Relaxed crystal structures

In4C (I4/mmm), relaxed in r2SCAN:
{"group": "I4/mmm", "cell": {"a": 14.248, "c": 5.093}, "sites": [["In", "8h", 0.167, 0.167, 0], ["In", "8i", 0.381, 0, 0], ["In", "16l", 0.2273, 0.3939, 0], ["C", "4e", 0, 0, 0.1253], ["C", "4e", 0, 0, 0.3754]]}

In4C (Pmma), relaxed in r2SCAN:
{"group": "Pmma", "cell": {"a": 4.883, "b": 4.295, "c": 44.695}, "sites": [["C", "4k", 0.25, 0.3336, 0], ["C", "4g", 0, 0.1664, 0], ["In", "2e", 0.25, 0, 0.085], ["In", "2f", 0.75, 0.5, 0.0855], ["In", "2e", 0.75, 0, 0.1407], ["In", "2f", 0.25, 0.5, 0.1402], ["In", "2e", 0.25, 0, 0.1945], ["In", "2f", 0.75, 0.5, 0.1951], ["In", "2e", 0.75, 0, 0.2512], ["In", "2f", 0.25, 0.5, 0.2502], ["In", "2e", 0.25, 0, 0.305], ["In", "2f", 0.75, 0.5, 0.3063], ["In", "2e", 0.75, 0, 0.3624], ["In", "2f", 0.25, 0.5, 0.3607], ["In", "2e", 0.25, 0, 0.4163], ["In", "2f", 0.75, 0.5, 0.4179], ["In", "2e", 0.75, 0, 0.4729], ["In", "2f", 0.25, 0.5, 0.4714]]}

In4C (P21/m), relaxed in r2SCAN:
{"group": "P2_1/m", "cell": {"a": 4.288, "b": 4.887, "c": 88.388, "beta": 90.28}, "sites": [["C", "2e", 0.4971, 0.25, 0.0199], ["C", "2e", 0.8299, 0.25, 0.0199], ["C", "2e", 0.4972, 0.75, 0.0199], ["C", "2e", 0.83, 0.75, 0.0199], ["C", "4f", -0.0028, 0, 0.0199], ["C", "4f", 0.33, 0, 0.0199], ["In", "2e", -0.0436, 0.25, 0.063], ["In", "2e", 0.4567, 0.75, 0.0633], ["In", "2e", -0.0403, 0.75, 0.0913], ["In", "2e", 0.4597, 0.25, 0.091], ["In", "2e", -0.0369, 0.25, 0.1184], ["In", "2e", 0.4631, 0.75, 0.1191], ["In", "2e", -0.033, 0.75, 0.1478], ["In", "2e", 0.4669, 0.25, 0.1466], ["In", "2e", -0.0299, 0.25, 0.1745], ["In", "2e", 0.4702, 0.75, 0.1761], ["In", "2e", -0.0264, 0.75, 0.2048], ["In", "2e", 0.4734, 0.25, 0.2026], ["In", "2e", -0.0236, 0.25, 0.2309], ["In", "2e", 0.4766, 0.75, 0.233], ["In", "2e", -0.0205, 0.75, 0.2612], ["In", "2e", 0.4793, 0.25, 0.2589], ["In", "2e", -0.018, 0.25, 0.2871], ["In", "2e", 0.4823, 0.75, 0.2897], ["In", "2e", -0.0151, 0.75, 0.318], ["In", "2e", 0.4845, 0.25, 0.3151], ["In", "2e", -0.0132, 0.25, 0.3434], ["In", "2e", 0.4873, 0.75, 0.3465], ["In", "2e", -0.0104, 0.75, 0.3746], ["In", "2e", 0.4892, 0.25, 0.3717], ["In", "2e", -0.0085, 0.25, 0.3998], ["In", "2e", 0.4919, 0.75, 0.4027], ["In", "2e", -0.0058, 0.75, 0.431], ["In", "2e", 0.4938, 0.25, 0.428], ["In", "2e", -0.0038, 0.25, 0.4562], ["In", "2e", 0.4966, 0.75, 0.4591], ["In", "2e", -0.001, 0.75, 0.4874], ["In", "2e", 0.4986, 0.25, 0.4843]]}

In4C (P-3), relaxed in r2SCAN:
{"group": "P-3", "cell": {"a": 6.549, "c": 43.728}, "sites": [["C", "6g", 0.1905, 0.2381, 0], ["C", "6g", 0.4762, 0.0952, 0], ["C", "2d", "1/3", "2/3", 0], ["In", "2d", "1/3", "2/3", 0.0877], ["In", "6g", 0.8329, 0.6667, 0.0876], ["In", "2d", "2/3", "1/3", 0.1507], ["In", "6g", 0.1668, 0.3333, 0.1507], ["In", "2c", 0, 0, 0.2129], ["In", "6g", 0.5, 0, 0.2129], ["In", "2d", "1/3", "2/3", 0.2768], ["In", "6g", 0.8333, 0.6667, 0.2768], ["In", "2d", "2/3", "1/3", 0.341], ["In", "6g", 0.1667, 0.3333, 0.341], ["In", "2c", 0, 0, 0.4051], ["In", "6g", 0.5, 0, 0.4051], ["In", "2d", "1/3", "2/3", 0.4683], ["In", "6g", 0.8333, 0.6667, 0.4683]]}

In4C (Pm-3m), relaxed in r2SCAN:
{"group": "Pm-3m", "cell": {"a": 4.802}, "sites": [["In", "1a", 0, 0, 0], ["In", "3c", 0, 0.5, 0.5], ["C", "1b", 0.5, 0.5, 0.5]]}

In4C (P-43m), relaxed in r2SCAN:
{"group": "P-43m", "cell": {"a": 4.84}, "sites": [["C", "1a", 0, 0, 0], ["In", "4e", 0.2684, 0.2684, 0.2684]]}

In4C (P-1), relaxed in r2SCAN:
{"group": "P-1", "cell": {"a": 4.279, "b": 4.878, "c": 89.15, "alpha": 89, "beta": 90.4, "gamma": 90}, "sites": [["C", "2i", 0.4999, 0.243, 0.0197], ["C", "2i", 0.8328, 0.243, 0.0197], ["C", "2i", 0.5, 0.743, 0.0197], ["C", "2i", 0.8329, 0.743, 0.0197], ["C", "2i", 0, -0.007, 0.0197], ["C", "2i", 0.3328, -0.007, 0.0197], ["C", "2i", 0, 0.493, 0.0197], ["C", "2i", 0.3328, 0.493, 0.0197], ["In", "2i", -0.0573, 0.1907, 0.0626], ["In", "2i", 0.443, 0.6907, 0.0626], ["In", "2i", -0.053, 0.7021, 0.0904], ["In", "2i", 0.4469, 0.2022, 0.0904], ["In", "2i", -0.0489, 0.2947, 0.1183], ["In", "2i", 0.4512, 0.7947, 0.1183], ["In", "2i", -0.0464, 0.8768, 0.1467], ["In", "2i", 0.4536, 0.377, 0.1467], ["In", "2i", -0.0456, 0.2885, 0.1751], ["In", "2i", 0.4544, 0.7886, 0.1751], ["In", "2i", -0.0467, 0.8711, 0.2039], ["In", "2i", 0.4533, 0.3712, 0.2039], ["In", "2i", -0.0445, 0.3063, 0.232], ["In", "2i", 0.4555, 0.8063, 0.232], ["In", "2i", -0.0409, 0.7315, 0.2601], ["In", "2i", 0.4591, 0.2315, 0.2601], ["In", "2i", -0.037, 0.3047, 0.2886], ["In", "2i", 0.463, 0.8047, 0.2886], ["In", "2i", -0.0325, 0.7435, 0.3167], ["In", "2i", 0.4675, 0.2435, 0.3167], ["In", "2i", -0.0276, 0.2828, 0.3449], ["In", "2i", 0.4724, 0.7828, 0.3449], ["In", "2i", -0.0225, 0.7231, 0.373], ["In", "2i", 0.4775, 0.2231, 0.373], ["In", "2i", -0.0173, 0.2721, 0.4011], ["In", "2i", 0.4827, 0.7721, 0.4011], ["In", "2i", -0.0121, 0.6873, 0.4295], ["In", "2i", 0.4879, 0.1873, 0.4295], ["In", "2i", -0.0073, 0.2441, 0.4577], ["In", "2i", 0.4927, 0.744, 0.4577], ["In", "2i", -0.0025, 0.7912, 0.4858], ["In", "2i", 0.4975, 0.2912, 0.4858]]}

In4C (P-1), relaxed in r2SCAN:
{"group": "P-1", "cell": {"a": 4.176, "b": 4.834, "c": 96.883, "alpha": 87.8, "beta": 86.53, "gamma": 89.88}, "sites": [["C", "2i", 0.476, 0.2359, 0.0182], ["C", "2i", 0.8095, 0.236, 0.0182], ["C", "2i", 0.476, 0.7359, 0.0182], ["C", "2i", 0.8095, 0.736, 0.0182], ["C", "2i", -0.024, -0.0141, 0.0182], ["C", "2i", 0.3095, -0.014, 0.0182], ["C", "2i", -0.024, 0.4859, 0.0182], ["C", "2i", 0.3095, 0.486, 0.0182], ["In", "2i", 0.0002, -0.0395, 0.0576], ["In", "2i", 0.5, 0.4606, 0.0576], ["In", "2i", -0.2965, 0.6929, 0.0861], ["In", "2i", 0.2036, 0.1929, 0.0861], ["In", "2i", -0.0851, 0.4218, 0.1142], ["In", "2i", 0.4149, 0.9217, 0.1142], ["In", "2i", 0.1252, 0.65, 0.1425], ["In", "2i", 0.6252, 0.1501, 0.1425], ["In", "2i", 0.3353, 0.3782, 0.1711], ["In", "2i", 0.8353, 0.8782, 0.1711], ["In", "2i", 0.0453, 1.1061, 0.1997], ["In", "2i", 0.5453, 0.6061, 0.1997], ["In", "2i", -0.2446, 0.3342, 0.2283], ["In", "2i", 0.2554, 0.8342, 0.2283], ["In", "2i", 0.4656, 0.0622, 0.2568], ["In", "2i", 0.9656, 0.5622, 0.2568], ["In", "2i", -0.3244, 0.7905, 0.2854], ["In", "2i", 0.1756, 0.2905, 0.2854], ["In", "2i", -0.1142, 0.0183, 0.314], ["In", "2i", 0.3858, 0.5183, 0.314], ["In", "2i", 0.0957, 0.7464, 0.3426], ["In", "2i", 0.5957, 0.2464, 0.3426], ["In", "2i", -0.1942, 0.4742, 0.3712], ["In", "2i", 0.3058, 0.9742, 0.3712], ["In", "2i", 0.0156, 1.2023, 0.3998], ["In", "2i", 0.5156, 0.7023, 0.3998], ["In", "2i", 0.2256, 0.4302, 0.4284], ["In", "2i", 0.7256, -0.0698, 0.4284], ["In", "2i", 0.4353, 0.1582, 0.4571], ["In", "2i", 0.9353, 0.6582, 0.4571], ["In", "2i", 0.1451, 0.886, 0.4857], ["In", "2i", 0.6451, 0.386, 0.4857]]}

In4C (P-3m1), relaxed in r2SCAN:
{"group": "P-3m1", "cell": {"a": 4.88, "c": 48.423}, "sites": [["C", "6i", 0.1666, 0.8334, 0], ["C", "2d", "1/3", "2/3", -0.0001], ["In", "2d", "1/3", "2/3", 0.0743], ["In", "2d", "2/3", "1/3", 0.0923], ["In", "2c", 0, 0, 0.1217], ["In", "2d", "1/3", "2/3", 0.1499], ["In", "2d", "2/3", "1/3", 0.1776], ["In", "2c", 0, 0, 0.206], ["In", "2d", "1/3", "2/3", 0.2349], ["In", "2d", "2/3", "1/3", 0.2622], ["In", "2c", 0, 0, 0.2895], ["In", "2d", "1/3", "2/3", 0.3178], ["In", "2d", "2/3", "1/3", 0.3461], ["In", "2c", 0, 0, 0.3744], ["In", "2d", "1/3", "2/3", 0.4019], ["In", "2d", "2/3", "1/3", 0.4302], ["In", "2c", 0, 0, 0.4577], ["In", "2d", "1/3", "2/3", 0.4865]]}

In4C (P2/c), relaxed in r2SCAN:
{"group": "P2/c", "cell": {"a": 45.694, "b": 4.266, "c": 4.863, "beta": 92.01}, "sites": [["In", "4g", 0.0834, 0.2499, 0.2155], ["In", "4g", 0.1379, 0.25, -0.2327], ["In", "4g", 0.1931, 0.2499, 0.4034], ["In", "4g", 0.2485, 0.25, 0.0016], ["In", "4g", 0.3042, 0.25, 0.4358], ["In", "4g", 0.3608, 0.25, 0.0511], ["In", "4g", 0.4164, 0.25, 0.487], ["In", "4g", 0.4715, 0.25, -0.0649], ["C", "2e", 0, 0.1663, 0.25], ["C", "2e", 0, 0.8335, 0.25], ["C", "4g", 0, 0.3336, -0.0001]]}

In (Fddd), no spin, relaxed in r2SCAN:
{"group": "Fddd", "origin": 1, "cell": {"a": 4.002, "b": 4.775, "c": 11.287}, "sites": [["In", "8a", 0, 0, 0]]}
